Relaxed structures: P212121 BaGeO3(001) on P3121 Te(10-10)

1 cell of BaGeO3(001) on 1 of Te(10-10), with [100] along [1-210]; the film is strained by +4.4% and −2.8% in the plane and −0.1% along its normal. The learned potential PET-MAD placed the film on the substrate, for up to three pairs of terminations. DFT then relaxed up to 6 Å on each side of the interface, with the rest of the substrate held and the rest of the film rigid, and the same atoms of each slab alone.

The interface (6 Ba, 6 Ge, 18 O and 18 Te atoms), relaxed in r2SCAN+rVV10:
48
Lattice="4.4666 0 0 0 5.9503 0 0 0 53.76" pbc="T T F"
Te 2.749 5.838 6.52
Te 1.069 1.902 7.433
Te 2.817 3.876 8.545
Te 0.573 5.936 10.441
Te 3.282 1.983 11.454
Te 0.592 3.967 12.48
Te 2.826 0 14.296
Te 1.048 1.983 15.322
Te 2.826 3.967 16.348
Te 0.592 0 18.164
Te 3.282 1.983 19.19
Te 0.592 3.967 20.216
Te 2.826 0 22.032
Te 1.048 1.983 23.058
Te 2.797 3.976 24.073
Te 0.537 5.917 26.029
Te 3.219 1.94 27.043
Te 0.502 3.944 28.057
O 1.01 2.259 30.226
Ba 3.344 0.615 30.619
O 1.079 5.182 31.267
Ge 1.333 3.474 31.406
O 3.114 3.332 31.716
O 0.882 2.962 33.08
Ge 3.576 2.781 33.368
O 3.305 1.073 33.468
Ba 1.115 5.651 34.167
O 3.252 3.905 34.638
O 0.924 0.957 36.483
Ba 3.06 2.73 36.977
O 0.887 4.107 37.607
Ge 0.612 5.804 37.77
O 3.301 5.947 38.087
O 1.068 0.389 39.429
Ge 2.845 0.532 39.747
O 3.119 2.228 39.91
Ba 0.826 3.604 40.54
O 3.159 5.38 41.034
O 0.994 2.396 42.865
Ba 3.337 0.656 43.364
O 1.057 5.209 44.059
Ge 1.324 3.493 44.158
O 3.092 3.29 44.434
O 0.857 2.945 45.803
Ge 3.534 2.872 46.154
O 3.269 1.177 46.368
Ba 1.085 5.681 46.837
O 3.252 4.177 47.222

The strained slab of P212121 BaGeO3(001) alone (6 Ba, 6 Ge and 18 O atoms), relaxed in r2SCAN+rVV10:
30
Lattice="4.4666 0 0 0 5.9503 0 0 0 30.24" pbc="T T F"
O 1.029 2.174 6.646
Ba 3.322 0.658 7.057
O 1.046 5.167 7.521
Ge 1.308 3.47 7.729
O 3.097 3.389 8.082
O 0.867 3.037 9.442
Ge 3.566 2.838 9.727
O 3.297 1.123 9.823
Ba 1.11 5.675 10.519
O 3.237 3.943 11.014
O 0.923 0.957 12.843
Ba 3.059 2.729 13.337
O 0.886 4.106 13.967
Ge 0.611 5.803 14.13
O 3.3 5.946 14.447
O 1.067 0.389 15.789
Ge 2.845 0.531 16.106
O 3.119 2.227 16.269
Ba 0.825 3.603 16.9
O 3.158 5.379 17.394
O 0.994 2.395 19.225
Ba 3.337 0.655 19.723
O 1.056 5.208 20.419
Ge 1.324 3.492 20.518
O 3.092 3.289 20.794
O 0.857 2.944 22.163
Ge 3.533 2.871 22.514
O 3.269 1.176 22.728
Ba 1.084 5.68 23.197
O 3.251 4.176 23.582
